Relaxed structures from a DFT study of Mo(C6H6)2 adsorbed on 4H-SiC(0001), with one OH on each top Si atom

They can include metastable forms and reference structures, such as a clean host or a free molecule. Learned potentials proposed many of the starting structures, and made any amorphous part.

A slab (C60H36MoO12Si48), relaxed in r2SCAN+rVV10 with the first 36 atoms held:
157
Lattice="10.6518 0 0 -5.3259 9.2248 0 0 0 32" pbc="T T F"
H 0 0 5
H 5.326 0 5
H 2.663 1.538 5
H 7.989 1.538 5
H 0 3.075 5
H 5.326 3.075 5
H -2.663 4.613 5
H 2.663 4.613 5
H 0 6.15 5
H 5.326 6.15 5
H -2.663 7.688 5
H 2.663 7.688 5
C 0 0 6.098
C 5.326 0 6.098
C 2.663 1.537 6.098
C 7.989 1.537 6.098
C 0 3.075 6.098
C 5.326 3.075 6.098
C -2.663 4.612 6.098
C 2.663 4.612 6.098
C 0 6.15 6.098
C 5.326 6.15 6.098
C -2.663 7.687 6.098
C 2.663 7.687 6.098
Si 3.551 0 6.729
Si 8.877 0 6.729
Si 0.888 1.537 6.729
Si 6.213 1.537 6.729
Si -1.775 3.075 6.729
Si 3.551 3.075 6.729
Si 0.888 4.612 6.729
Si 6.213 4.612 6.729
Si -1.775 6.15 6.729
Si 3.551 6.15 6.729
Si -4.438 7.687 6.729
Si 0.888 7.687 6.729
C 3.551 0.001 8.617
C 8.877 0.001 8.617
C 0.888 1.536 8.617
C 6.214 1.536 8.617
C -1.775 3.076 8.617
C 3.551 3.076 8.617
C 0.888 4.611 8.617
C 6.214 4.611 8.617
C -1.775 6.151 8.617
C 3.551 6.151 8.617
C -4.438 7.686 8.617
C 0.888 7.686 8.617
Si 2.663 1.539 9.246
Si 7.989 1.539 9.247
Si 0 3.073 9.246
Si 5.326 3.073 9.246
Si -2.663 4.614 9.246
Si 2.663 4.614 9.246
Si 0 6.148 9.246
Si 5.326 6.148 9.246
Si -2.662 7.689 9.245
Si 2.663 7.689 9.247
Si -5.326 9.223 9.246
Si 0.001 9.223 9.247
C 2.663 1.542 11.129
C 7.989 1.542 11.132
C 0 3.07 11.13
C 5.326 3.07 11.13
C -2.663 4.617 11.13
C 2.663 4.617 11.13
C 0 6.145 11.129
C 5.326 6.145 11.128
C -2.662 7.692 11.128
C 2.663 7.692 11.131
C 0.001 9.22 11.131
C 5.326 9.22 11.129
Si 1.776 0.007 11.763
Si 7.102 0.006 11.769
Si 4.438 1.531 11.764
Si 9.765 1.531 11.765
Si 1.775 3.081 11.765
Si 7.101 3.082 11.765
Si -0.887 4.605 11.764
Si 4.438 4.606 11.764
Si -3.551 6.157 11.762
Si 1.775 6.156 11.765
Si -0.887 7.68 11.763
Si 4.439 7.681 11.763
C 1.781 0.017 13.655
C 7.107 0.017 13.666
C 4.443 1.52 13.654
C 9.77 1.519 13.657
C 1.78 3.091 13.657
C 7.106 3.093 13.658
C -0.882 4.595 13.656
C 4.443 4.595 13.656
C -3.546 6.168 13.652
C 1.781 6.166 13.656
C -0.883 7.669 13.654
C 4.444 7.67 13.653
Si 2.675 1.556 14.264
Si 8.002 1.561 14.269
Si 0.012 3.054 14.268
Si 5.336 3.054 14.264
Si -2.651 4.636 14.261
Si 2.675 4.631 14.267
Si 0.012 6.13 14.264
Si 5.338 6.13 14.263
Si -2.651 7.707 14.262
Si 2.677 7.704 14.265
Si -5.314 9.203 14.264
Si 0.009 9.205 14.266
O 2.775 1.629 15.914
O 8.131 1.65 15.913
O 0.112 2.977 15.918
O 5.427 2.973 15.912
O -2.552 4.729 15.908
O 2.776 4.699 15.916
O 0.122 6.061 15.913
O 5.453 6.056 15.912
O -2.547 7.778 15.912
O 2.813 7.756 15.912
O -5.214 9.112 15.914
O 0.091 9.127 15.915
H 1.981 2.007 16.324
H -0.684 2.6 16.327
H 4.636 2.58 16.317
H 1.977 5.059 16.33
H 7.329 5.159 16.311
H -0.684 5.721 16.33
H 4.656 5.703 16.337
H -3.344 8.146 16.326
H 4.665 8.679 16.31
H -0.713 8.755 16.313
H 7.366 2.031 16.372
H 2.011 8.038 16.375
H 6.833 0.313 17.829
H 6.446 3.851 17.893
H 9.304 0.692 18.011
H -1.753 4.21 18.244
C 7.315 0.328 18.799
C 8.712 0.542 18.906
C 6.855 3.887 18.896
C 8.244 4.087 19.098
H 5.462 0.012 19.888
H 4.937 3.537 19.855
C 6.532 0.165 19.97
C 5.997 3.702 20.01
Mo 7.654 2.143 20.133
C 9.326 0.595 20.182
H -0.26 0.771 20.263
C -1.878 4.106 20.413
H -0.815 4.249 20.566
C 7.146 0.221 21.245
C 6.527 3.722 21.324
C 8.542 0.437 21.352
C 7.915 3.925 21.525
H 6.545 0.111 22.14
H 5.873 3.571 22.174
H 9.009 0.492 22.328
H 8.321 3.928 22.529

A slab (C60H36MoO12Si48), relaxed in r2SCAN+rVV10 with the first 36 atoms held:
157
Lattice="10.6518 0 0 -5.3259 9.2248 0 0 0 32" pbc="T T F"
H 0 0 5
H 5.326 0 5
H 2.663 1.538 5
H 7.989 1.538 5
H 0 3.075 5
H 5.326 3.075 5
H -2.663 4.613 5
H 2.663 4.613 5
H 0 6.15 5
H 5.326 6.15 5
H -2.663 7.688 5
H 2.663 7.688 5
C 0 0 6.098
C 5.326 0 6.098
C 2.663 1.537 6.098
C 7.989 1.537 6.098
C 0 3.075 6.098
C 5.326 3.075 6.098
C -2.663 4.612 6.098
C 2.663 4.612 6.098
C 0 6.15 6.098
C 5.326 6.15 6.098
C -2.663 7.687 6.098
C 2.663 7.687 6.098
Si 3.551 0 6.729
Si 8.877 0 6.729
Si 0.888 1.537 6.729
Si 6.213 1.537 6.729
Si -1.775 3.075 6.729
Si 3.551 3.075 6.729
Si 0.888 4.612 6.729
Si 6.213 4.612 6.729
Si -1.775 6.15 6.729
Si 3.551 6.15 6.729
Si -4.438 7.687 6.729
Si 0.888 7.687 6.729
C 3.551 0.001 8.617
C 8.877 0.001 8.617
C 0.888 1.536 8.617
C 6.214 1.536 8.617
C -1.775 3.076 8.617
C 3.551 3.076 8.617
C 0.888 4.611 8.617
C 6.214 4.611 8.617
C -1.775 6.151 8.617
C 3.551 6.151 8.617
C -4.438 7.686 8.617
C 0.888 7.686 8.617
Si 2.664 1.538 9.246
Si 7.99 1.539 9.246
Si 0.001 3.072 9.245
Si 5.326 3.073 9.246
Si -2.663 4.614 9.246
Si 2.663 4.614 9.246
Si 0.001 6.149 9.245
Si 5.326 6.148 9.246
Si -2.662 7.689 9.246
Si 2.664 7.689 9.246
Si -5.325 9.223 9.246
Si 0 9.223 9.246
C 2.664 1.541 11.13
C 7.99 1.541 11.129
C 0.001 3.069 11.128
C 5.326 3.07 11.129
C -2.662 4.617 11.129
C 2.664 4.617 11.129
C 0.002 6.146 11.127
C 5.326 6.145 11.13
C -2.662 7.691 11.13
C 2.664 7.691 11.129
C 0.001 9.22 11.13
C 5.327 9.22 11.13
Si 1.776 0.006 11.765
Si 7.102 0.006 11.764
Si 4.439 1.53 11.764
Si 9.765 1.531 11.765
Si 1.776 3.08 11.763
Si 7.101 3.08 11.762
Si -0.885 4.606 11.76
Si 4.439 4.606 11.764
Si -3.55 6.156 11.764
Si 1.776 6.156 11.764
Si -0.887 7.68 11.764
Si 4.439 7.681 11.765
C -0.879 4.596 13.647
C 1.782 0.016 13.658
C 7.107 0.016 13.656
C 4.445 1.52 13.657
C 9.771 1.521 13.658
C 1.782 3.09 13.655
C 7.106 3.09 13.652
C 4.444 4.595 13.656
C -3.546 6.166 13.657
C 1.782 6.166 13.656
C -0.881 7.669 13.657
C 4.445 7.67 13.656
Si 2.676 1.556 14.265
Si 8.001 1.557 14.266
Si 0.013 3.058 14.262
Si 5.339 3.056 14.263
Si -2.648 4.63 14.253
Si 2.675 4.631 14.264
Si 0.012 6.128 14.266
Si 5.338 6.13 14.269
Si -2.65 7.704 14.266
Si 2.676 7.707 14.264
Si -5.313 9.205 14.267
Si 0.013 9.204 14.265
O 2.774 1.638 15.915
O 8.096 1.627 15.914
O 0.133 2.994 15.91
O 5.439 2.981 15.914
O -2.496 4.68 15.889
O 2.77 4.712 15.915
O 0.116 6.051 15.915
O 5.427 6.058 15.917
O -2.546 7.782 15.916
O 2.771 7.787 15.915
O -5.212 9.123 15.917
O 0.105 9.124 15.917
H 1.973 2.013 16.315
H 7.322 2.044 16.324
H 4.642 2.602 16.317
H -0.691 2.731 16.349
H 1.967 5.091 16.308
H -0.673 5.664 16.331
H 4.629 5.678 16.316
H -3.353 8.133 16.323
H 1.974 8.172 16.313
H -0.693 8.737 16.31
H 4.636 8.755 16.318
H 7.384 4.977 16.393
H -1.196 2.244 18.752
H 6.954 2.306 18.807
C -1.714 3.197 18.776
C 7.52 3.232 18.808
C -0.975 4.407 18.786
H 0.109 4.38 18.765
C 6.842 4.476 18.848
C -1.653 5.653 18.834
H -1.088 6.578 18.846
H 5.759 4.502 18.874
C -3.07 5.687 18.864
H -3.59 6.638 18.898
Mo -2.353 4.399 20.595
H 9.435 2.103 22.275
H 6.942 2.279 22.342
C -1.691 3.077 22.326
H 0.184 4.175 22.297
C -0.897 4.251 22.337
C 7.549 3.176 22.364
C 6.929 4.45 22.412
H 5.848 4.526 22.429
C -1.517 5.524 22.39
C -2.929 5.623 22.427
H -0.91 6.422 22.387
H -3.403 6.598 22.454

A slab (C60H36MoO12Si48), relaxed in r2SCAN+rVV10 with the first 36 atoms held:
157
Lattice="10.6518 0 0 -5.3259 9.2248 0 0 0 32" pbc="T T F"
H 0 0 5
H 5.326 0 5
H 2.663 1.538 5
H 7.989 1.538 5
H 0 3.075 5
H 5.326 3.075 5
H -2.663 4.613 5
H 2.663 4.613 5
H 0 6.15 5
H 5.326 6.15 5
H -2.663 7.688 5
H 2.663 7.688 5
C 0 0 6.098
C 5.326 0 6.098
C 2.663 1.537 6.098
C 7.989 1.537 6.098
C 0 3.075 6.098
C 5.326 3.075 6.098
C -2.663 4.612 6.098
C 2.663 4.612 6.098
C 0 6.15 6.098
C 5.326 6.15 6.098
C -2.663 7.687 6.098
C 2.663 7.687 6.098
Si 3.551 0 6.729
Si 8.877 0 6.729
Si 0.888 1.537 6.729
Si 6.213 1.537 6.729
Si -1.775 3.075 6.729
Si 3.551 3.075 6.729
Si 0.888 4.612 6.729
Si 6.213 4.612 6.729
Si -1.775 6.15 6.729
Si 3.551 6.15 6.729
Si -4.438 7.687 6.729
Si 0.888 7.687 6.729
C 3.551 0.001 8.617
C 8.877 0.001 8.617
C 0.888 1.536 8.617
C 6.213 1.536 8.617
C -1.776 3.076 8.617
C 3.551 3.076 8.617
C 0.887 4.611 8.617
C 6.213 4.611 8.617
C -1.775 6.151 8.617
C 3.55 6.151 8.617
C -4.438 7.686 8.617
C 0.888 7.686 8.617
Si 2.663 1.539 9.246
Si 7.989 1.539 9.246
Si -0.001 3.073 9.246
Si 5.326 3.073 9.246
Si -2.663 4.614 9.246
Si 2.663 4.614 9.246
Si 0 6.148 9.246
Si 5.326 6.149 9.245
Si -2.663 7.689 9.246
Si 2.663 7.689 9.247
Si 0 9.223 9.247
Si 5.326 9.223 9.247
C 2.663 1.542 11.13
C 7.989 1.542 11.13
C -0.001 3.07 11.129
C 5.326 3.07 11.128
C -2.664 4.617 11.13
C 2.663 4.617 11.129
C -0.001 6.146 11.13
C 5.326 6.146 11.128
C -2.663 7.692 11.13
C 2.663 7.692 11.13
C 0 9.22 11.13
C 5.326 9.22 11.13
Si 1.775 0.006 11.765
Si 7.101 0.006 11.766
Si 4.438 1.531 11.766
Si 9.764 1.531 11.765
Si 1.774 3.08 11.763
Si 7.101 3.081 11.764
Si -0.888 4.606 11.764
Si 4.44 4.606 11.76
Si -3.551 6.157 11.765
Si 1.774 6.156 11.765
Si -0.888 7.681 11.765
Si 4.438 7.68 11.765
C 4.446 4.596 13.647
C 1.78 0.017 13.657
C 7.106 0.016 13.658
C 4.443 1.521 13.659
C 9.769 1.52 13.657
C 1.779 3.091 13.653
C 7.106 3.091 13.656
C -0.884 4.596 13.656
C -3.546 6.167 13.657
C 1.779 6.167 13.657
C -0.883 7.671 13.656
C 4.443 7.67 13.658
Si 2.674 1.558 14.268
Si 8 1.557 14.266
Si 0.011 3.056 14.263
Si 5.337 3.058 14.264
Si -2.652 4.632 14.265
Si 2.677 4.631 14.254
Si 0.01 6.131 14.268
Si 5.336 6.128 14.267
Si -2.651 7.707 14.265
Si 2.675 7.705 14.266
Si -5.315 9.205 14.266
Si 0.011 9.206 14.267
O 2.77 1.631 15.916
O 8.098 1.638 15.916
O 0.109 2.98 15.913
O 5.453 2.994 15.913
O -2.557 4.712 15.916
O 2.833 4.68 15.889
O 0.095 6.061 15.915
O 5.438 6.051 15.917
O -2.555 7.788 15.916
O 2.779 7.783 15.916
O -5.222 9.125 15.917
O 0.112 9.123 15.917
H 1.995 2.047 16.326
H 7.298 2.013 16.317
H -0.687 2.598 16.315
H 4.629 2.718 16.346
H 7.291 5.087 16.311
H -0.704 5.68 16.312
H 4.647 5.665 16.33
H 1.971 8.133 16.323
H -3.352 8.171 16.315
H 4.631 8.737 16.311
H -0.691 8.755 16.318
H 2.065 4.972 16.4
H 0.266 4.507 18.724
H 1.535 2.353 18.794
C 2.07 3.298 18.799
C 3.487 3.313 18.847
C 1.349 4.519 18.762
C 2.045 5.755 18.781
C 3.463 5.769 18.832
H 1.492 6.687 18.755
H 3.995 6.714 18.845
H 4.037 2.378 18.881
C 4.183 4.548 18.862
H 5.266 4.558 18.904
Mo 2.7 4.546 20.589
H 1.441 2.359 22.327
H 0.127 4.486 22.25
C 1.209 4.519 22.308
C 1.881 5.766 22.328
H 1.313 6.688 22.284
H 3.938 2.434 22.433
C 1.953 3.313 22.353
C 3.368 3.356 22.413
C 4.04 4.603 22.429
C 3.296 5.809 22.389
H 3.809 6.763 22.391
H 5.122 4.636 22.465

A slab (C60H36MoO12Si48), relaxed in r2SCAN+rVV10 with the first 36 atoms held:
157
Lattice="10.6518 0 0 -5.3259 9.2248 0 0 0 32" pbc="T T F"
H 0 0 5
H 5.326 0 5
H 2.663 1.538 5
H 7.989 1.538 5
H 0 3.075 5
H 5.326 3.075 5
H -2.663 4.613 5
H 2.663 4.613 5
H 0 6.15 5
H 5.326 6.15 5
H -2.663 7.688 5
H 2.663 7.688 5
C 0 0 6.098
C 5.326 0 6.098
C 2.663 1.537 6.098
C 7.989 1.537 6.098
C 0 3.075 6.098
C 5.326 3.075 6.098
C -2.663 4.612 6.098
C 2.663 4.612 6.098
C 0 6.15 6.098
C 5.326 6.15 6.098
C -2.663 7.687 6.098
C 2.663 7.687 6.098
Si 3.551 0 6.729
Si 8.877 0 6.729
Si 0.888 1.537 6.729
Si 6.213 1.537 6.729
Si -1.775 3.075 6.729
Si 3.551 3.075 6.729
Si 0.888 4.612 6.729
Si 6.213 4.612 6.729
Si -1.775 6.15 6.729
Si 3.551 6.15 6.729
Si -4.438 7.687 6.729
Si 0.888 7.687 6.729
C 3.551 0.001 8.617
C 8.877 0.001 8.617
C 0.888 1.537 8.617
C 6.214 1.536 8.617
C -1.775 3.076 8.617
C 3.551 3.076 8.617
C 0.887 4.611 8.617
C 6.214 4.611 8.617
C -1.775 6.151 8.617
C 3.551 6.151 8.616
C -4.438 7.686 8.617
C 0.887 7.686 8.617
Si 2.663 1.539 9.246
Si 7.989 1.539 9.246
Si 0 3.074 9.247
Si 5.326 3.073 9.246
Si -2.663 4.614 9.246
Si 2.663 4.614 9.246
Si 0 6.148 9.247
Si 5.326 6.148 9.245
Si -2.663 7.689 9.246
Si 2.663 7.689 9.245
Si -5.326 9.223 9.246
Si 0 9.223 9.246
C 2.663 1.542 11.129
C 7.989 1.542 11.129
C 0 3.071 11.132
C 5.326 3.07 11.129
C -2.662 4.617 11.13
C 2.663 4.617 11.128
C -0.001 6.145 11.131
C 5.326 6.145 11.128
C -2.663 7.692 11.129
C 2.662 7.692 11.128
C 0 9.22 11.13
C 5.326 9.22 11.129
Si 1.776 0.007 11.763
Si 7.101 0.006 11.764
Si 4.438 1.531 11.764
Si 9.764 1.531 11.765
Si 1.776 3.082 11.765
Si 7.101 3.081 11.763
Si -0.888 4.606 11.768
Si 4.438 4.606 11.763
Si -3.551 6.157 11.763
Si 1.776 6.156 11.762
Si -0.888 7.681 11.764
Si 4.438 7.68 11.761
C 1.781 0.018 13.655
C 7.106 0.017 13.656
C 4.443 1.521 13.657
C 9.769 1.519 13.658
C 1.781 3.093 13.656
C 7.105 3.092 13.653
C -0.883 4.595 13.665
C 4.443 4.595 13.654
C -3.546 6.168 13.653
C 1.781 6.168 13.653
C -0.883 7.671 13.656
C 4.442 7.669 13.651
Si 2.674 1.559 14.267
Si 7.998 1.558 14.264
Si 0.013 3.051 14.27
Si 5.337 3.056 14.264
Si -2.655 4.633 14.265
Si 2.675 4.634 14.264
Si 0.014 6.133 14.265
Si 5.337 6.13 14.261
Si -2.651 7.707 14.263
Si 2.675 7.707 14.262
Si 0.012 9.206 14.267
Si 5.337 9.201 14.259
O 2.774 1.638 15.917
O 8.09 1.64 15.912
O 0.143 2.964 15.914
O 5.437 2.984 15.914
O -2.577 4.712 15.913
O 2.773 4.724 15.913
O 0.15 6.08 15.912
O 5.441 6.059 15.911
O -2.541 7.777 15.913
O 2.789 7.779 15.911
O -5.213 9.108 15.907
O 0.113 9.137 15.915
H 1.982 2.027 16.323
H 7.3 2.032 16.317
H 4.644 2.604 16.323
H 7.273 5.087 16.309
H 2 5.162 16.306
H 4.644 5.691 16.325
H -3.347 8.119 16.33
H 1.992 8.132 16.336
H 4.67 8.675 16.311
H -0.686 8.774 16.329
H -0.619 2.58 16.374
H -0.651 5.795 16.375
H -1.235 4.282 17.812
H 9.11 0.742 17.887
H 1.245 3.998 18.037
H 0.927 0.475 18.211
C -0.77 4.282 18.791
C 9.53 0.713 18.885
C 0.633 4.124 18.922
C 0.276 0.567 19.073
H 7.999 4.518 19.847
H 7.61 0.979 19.863
C -1.579 4.409 19.947
C 8.677 0.855 20.008
Mo -0.38 2.479 20.127
C 1.225 4.093 20.208
H 2.296 3.961 20.308
C 0.819 0.559 20.381
H 1.888 0.457 20.524
C -0.987 4.375 21.234
C 9.219 0.847 21.317
C 0.415 4.216 21.364
C -0.036 0.698 21.503
H -1.607 4.458 22.118
H 8.568 0.966 22.174
H 0.867 4.179 22.348
H 0.381 0.705 22.503
